Relaxed crystal structures

Tl3InF6 (Fm-3m), relaxed in HSE06:
{"group": "Fm-3m", "cell": {"a": 9.428}, "sites": [["Tl", "4a", 0, 0, 0], ["Tl", "8c", 0.25, 0.25, 0.25], ["In", "4b", 0.5, 0.5, 0.5], ["F", "24e", 0.2799, 0, 0]]}

Tl2ThF6 (P-62m), relaxed in HSE06:
{"group": "P-62m", "cell": {"a": 6.965, "c": 3.856}, "sites": [["Th", "1a", 0, 0, 0], ["Tl", "2d", "1/3", "2/3", 0.5], ["F", "3f", 0.6736, 0, 0], ["F", "3g", 0.2164, 0, 0.5]]}

TlAuF2 (I4/mcm), relaxed in HSE06:
{"group": "I4/mcm", "cell": {"a": 6.948, "c": 7.023}, "sites": [["Tl", "4a", 0, 0, 0.25], ["Au", "4d", 0, 0.5, 0], ["F", "8h", 0.2028, 0.7028, 0]]}

In2ThF6 (P-62m), relaxed in HSE06:
{"group": "P-62m", "cell": {"a": 6.931, "c": 3.847}, "sites": [["Th", "1a", 0, 0, 0], ["In", "2d", "1/3", "2/3", 0.5], ["F", "3f", 0.6727, 0, 0], ["F", "3g", 0.2185, 0, 0.5]]}

TlThF5 (Amm2), relaxed in HSE06:
{"group": "Amm2", "cell": {"a": 3.73, "b": 7.822, "c": 8.872}, "sites": [["Th", "2a", 0, 0, 0], ["Tl", "2b", 0.5, 0, 0.5085], ["F", "2b", 0.5, 0, 0.1622], ["F", "4e", 0.5, 0.1547, 0.8921], ["F", "4d", 0, 0.2567, 0.1061]]}

TlHgF3 (P63mc), relaxed in HSE06:
{"group": "P6_3mc", "cell": {"a": 6.627, "c": 6.414}, "sites": [["Hg", "2a", 0, 0, 0], ["Tl", "2b", "1/3", "2/3", 0.4622], ["F", "6c", 0.1462, 0.8538, 0.2502]]}

TlF3 (P63/m), relaxed in HSE06:
{"group": "P6_3/m", "cell": {"a": 5.85, "c": 3.529}, "sites": [["Tl", "2c", "1/3", "2/3", 0.25], ["F", "6h", 0.4005, 0.3156, 0.25]]}

TlInThF6 (Pm), relaxed in HSE06:
{"group": "Pm", "cell": {"a": 6.817, "b": 3.847, "c": 6.894, "beta": 111.91}, "sites": [["Tl", "1a", 0, 0, 0], ["In", "1a", 0.3279, 0, 0.6621], ["Th", "1b", 0.6953, 0.5, 0.3805], ["F", "1a", 0.5046, 0, 0.1964], ["F", "1a", 0.6735, 0, 0.6001], ["F", "1a", 0.9185, 0, 0.3794], ["F", "1b", 0.3735, 0.5, 0.4252], ["F", "1b", 0.7448, 0.5, 0.0749], ["F", "1b", 0.9788, 0.5, 0.6817]]}
